Relaxed structures: F-43m GaN(110) on P-3m1 CaMg2N2(0001)

4 cells of GaN(110) on 5 of CaMg2N2(0001), with [1-10] along [1-100]; the film is strained by −2.1% and −4.0% in the plane and +1.6% along its normal. The learned potential PET-MAD placed the film on the substrate, for up to three pairs of terminations. DFT then relaxed up to 6 Å on each side of the interface, with the rest of the substrate held and the rest of the film rigid, and the same atoms of each slab alone.

The interface (15 Ca, 48 Ga, 30 Mg and 78 N atoms), relaxed in r2SCAN+rVV10:
171
Lattice="0 6.1023 0 -8.8079 -3.0511 0 0 0 50.4" pbc="T T F"
Mg -7.046 -2.032 7.043
Mg -5.285 1.019 7.043
Mg -1.761 1.019 7.043
Mg -3.523 4.07 7.043
Mg 0 4.07 7.043
N -5.284 -1.016 7.635
N -7.046 2.035 7.635
N -3.522 2.035 7.635
N 0.001 2.035 7.635
N -1.761 5.086 7.635
Ca -8.801 -3.047 9.237
Ca -7.04 0.004 9.237
Ca -3.517 0.004 9.237
Ca -5.278 3.055 9.237
Ca -1.755 3.055 9.237
N -7.045 -2.034 10.862
N -8.807 1.017 10.862
N -5.284 1.017 10.862
N -1.761 1.017 10.862
N -3.522 4.068 10.862
Mg -5.284 -1.017 11.408
Mg -7.046 2.034 11.408
Mg -3.522 2.034 11.408
Mg 0.001 2.034 11.408
Mg -1.761 5.085 11.408
Mg -7.046 -2.034 13.097
Mg -5.285 1.017 13.097
Mg -1.762 1.017 13.097
Mg -3.523 4.068 13.097
Mg 0 4.068 13.097
N -5.285 -1.017 13.655
N -7.046 2.034 13.655
N -3.523 2.034 13.655
N 0 2.034 13.655
N -1.762 5.085 13.655
Ca -7.046 0 15.272
Ca -3.523 0 15.272
Ca 0 0 15.272
Ca -5.285 3.051 15.272
Ca -1.762 3.051 15.272
N -7.046 -2.034 16.888
N -5.285 1.017 16.888
N -1.762 1.017 16.888
N -3.523 4.068 16.888
N 0 4.068 16.888
Mg -5.285 -1.017 17.446
Mg -7.046 2.034 17.446
Mg -3.523 2.034 17.446
Mg 0 2.034 17.446
Mg -1.762 5.085 17.446
Mg -7.029 -2.033 19.121
Mg -1.778 1.034 19.125
Mg -5.285 1.02 19.163
Mg -0.016 4.025 19.158
Mg -3.503 4.087 19.163
N -8.805 -1.064 19.703
N -5.286 -1.022 19.692
N -7.065 2.046 19.687
N -3.519 2.046 19.699
N -1.745 5.113 19.696
Ca -0.009 6.027 21.168
Ca -7.034 0.024 21.312
Ca -5.205 3.07 21.308
Ca -3.536 0.053 21.369
Ca -1.796 3.033 21.425
N -8.787 1.014 22.618
N -5.371 1.066 22.679
N -3.46 4.115 22.799
N -1.987 1.065 23.378
Mg -7.142 2.005 23.445
N -6.961 -2.013 23.532
Mg -1.611 5.07 23.51
Mg -5.028 -0.825 23.594
Mg -8.768 -0.857 23.745
Mg -3.872 2.196 23.73
Ga -1.788 0.874 25.405
Ga -6.315 3.892 25.436
N -5.082 2.396 25.533
N -0.756 5.375 25.518
N -5.117 -0.73 25.618
N -0.644 2.36 25.659
Ga -6.022 0.837 25.864
Ga -1.677 3.839 25.934
N -7.305 -2.245 27.139
N -2.9 0.846 27.096
Ga -8.483 2.376 27.136
Ga -8.414 -0.718 27.233
Ga -4.035 -0.689 27.177
N -7.324 0.851 27.23
Ga -4.067 2.359 27.185
N -2.941 3.873 27.292
N -5.111 -0.689 28.804
Ga -1.861 0.837 28.751
N -5.108 2.351 28.815
N -0.699 2.354 28.829
Ga -6.247 3.877 28.77
N -0.709 5.415 28.791
Ga -6.254 0.836 28.856
Ga -1.833 3.882 28.883
N -7.299 -2.221 30.404
Ga -8.453 -0.706 30.433
Ga -4.057 -0.688 30.419
N -7.328 0.835 30.437
N -2.901 0.831 30.398
Ga -8.461 2.371 30.412
Ga -4.051 2.353 30.425
N -2.92 3.885 30.446
N -5.111 -0.693 32.034
Ga -6.254 0.833 32.035
Ga -1.85 0.833 32.035
N -5.111 2.358 32.034
N -0.708 2.358 32.034
Ga -6.254 3.884 32.035
Ga -1.85 3.884 32.035
N -0.708 5.41 32.034
N -7.313 -2.218 33.65
Ga -8.456 -0.693 33.65
Ga -4.052 -0.693 33.65
N -7.313 0.833 33.65
N -2.909 0.833 33.65
Ga -8.456 2.358 33.65
Ga -4.052 2.358 33.65
N -2.909 3.884 33.65
N -5.111 -0.693 35.265
Ga -6.254 0.833 35.265
Ga -1.85 0.833 35.265
N -5.111 2.358 35.265
N -0.708 2.358 35.265
Ga -6.254 3.884 35.265
Ga -1.85 3.884 35.265
N -0.708 5.41 35.265
N -7.313 -2.218 36.881
Ga -8.456 -0.693 36.881
Ga -4.052 -0.693 36.881
N -7.313 0.833 36.881
N -2.909 0.833 36.881
Ga -8.456 2.358 36.881
Ga -4.052 2.358 36.881
N -2.909 3.884 36.881
N -5.111 -0.693 38.496
Ga -6.254 0.833 38.496
Ga -1.85 0.833 38.496
N -5.111 2.358 38.496
N -0.708 2.358 38.496
Ga -6.254 3.884 38.496
Ga -1.85 3.884 38.496
N -0.708 5.41 38.496
N -7.305 -2.219 40.115
Ga -8.447 -0.693 40.089
Ga -4.043 -0.693 40.089
N -7.305 0.832 40.115
N -2.901 0.832 40.115
Ga -8.447 2.358 40.089
Ga -4.043 2.358 40.089
N -2.901 3.883 40.115
N -5.117 -0.694 41.715
N -5.117 2.357 41.715
N -0.714 2.357 41.715
N -0.714 5.408 41.715
Ga -6.245 0.832 41.761
Ga -1.842 0.832 41.761
Ga -6.245 3.883 41.761
Ga -1.842 3.883 41.761
Ga -8.25 -0.695 43.136
Ga -3.846 -0.695 43.136
Ga -8.25 2.356 43.136
Ga -3.846 2.356 43.136
N -7.29 -2.221 43.387
N -7.29 0.83 43.387
N -2.886 0.83 43.387
N -2.886 3.881 43.387

The strained slab of F-43m GaN(110) alone (48 Ga and 48 N atoms), relaxed in r2SCAN+rVV10:
96
Lattice="0 6.1023 0 -8.8079 -3.0511 0 0 0 32" pbc="T T F"
N -5.086 -0.694 7.065
N -5.086 2.357 7.065
N -0.682 2.357 7.065
N -0.682 5.409 7.065
Ga -6.051 0.832 7.309
Ga -1.647 0.832 7.309
Ga -6.051 3.883 7.309
Ga -1.647 3.883 7.309
N -7.321 -2.219 8.737
Ga -8.451 -0.694 8.695
Ga -4.047 -0.694 8.695
N -7.321 0.832 8.737
N -2.917 0.832 8.737
Ga -8.451 2.358 8.695
Ga -4.047 2.358 8.695
N -2.917 3.883 8.737
N -5.105 -0.693 10.345
N -5.105 2.358 10.345
N -0.701 2.358 10.345
N -0.701 5.409 10.345
Ga -6.249 0.832 10.364
Ga -1.845 0.832 10.364
Ga -6.249 3.883 10.364
Ga -1.845 3.883 10.364
N -7.314 -2.219 11.965
Ga -8.458 -0.693 11.958
Ga -4.054 -0.693 11.958
N -7.314 0.833 11.965
N -2.91 0.833 11.965
Ga -8.458 2.358 11.958
Ga -4.054 2.358 11.958
N -2.91 3.884 11.965
N -5.111 -0.693 13.573
Ga -6.253 0.833 13.574
Ga -1.849 0.833 13.574
N -5.111 2.359 13.573
N -0.707 2.359 13.573
Ga -6.253 3.884 13.574
Ga -1.849 3.884 13.574
N -0.707 5.41 13.573
N -7.313 -2.218 15.189
Ga -8.455 -0.693 15.189
Ga -4.051 -0.693 15.189
N -7.313 0.833 15.189
N -2.909 0.833 15.189
Ga -8.455 2.358 15.189
Ga -4.051 2.358 15.189
N -2.909 3.884 15.189
N -5.111 -0.693 16.804
Ga -6.253 0.833 16.805
Ga -1.849 0.833 16.805
N -5.111 2.359 16.804
N -0.707 2.359 16.804
Ga -6.253 3.884 16.805
Ga -1.849 3.884 16.805
N -0.707 5.41 16.804
N -7.313 -2.218 18.42
Ga -8.455 -0.693 18.42
Ga -4.051 -0.693 18.42
N -7.313 0.833 18.42
N -2.909 0.833 18.42
Ga -8.455 2.358 18.42
Ga -4.051 2.358 18.42
N -2.909 3.884 18.42
N -5.111 -0.693 20.035
Ga -6.253 0.833 20.036
Ga -1.849 0.833 20.036
N -5.111 2.359 20.035
N -0.707 2.359 20.035
Ga -6.253 3.884 20.036
Ga -1.849 3.884 20.036
N -0.707 5.41 20.035
Ga -8.447 -0.693 21.628
Ga -4.043 -0.693 21.628
Ga -8.447 2.358 21.628
Ga -4.043 2.358 21.628
N -7.304 -2.219 21.654
N -7.304 0.832 21.654
N -2.9 0.832 21.654
N -2.9 3.883 21.654
N -5.117 -0.694 23.254
Ga -6.245 0.832 23.3
Ga -1.841 0.832 23.3
N -5.117 2.357 23.254
N -0.713 2.357 23.254
Ga -6.245 3.883 23.3
Ga -1.841 3.883 23.3
N -0.713 5.408 23.254
Ga -8.249 -0.695 24.675
Ga -3.845 -0.695 24.675
Ga -8.249 2.356 24.675
Ga -3.845 2.356 24.675
N -7.29 -2.221 24.926
N -7.29 0.83 24.926
N -2.886 0.83 24.926
N -2.886 3.881 24.926
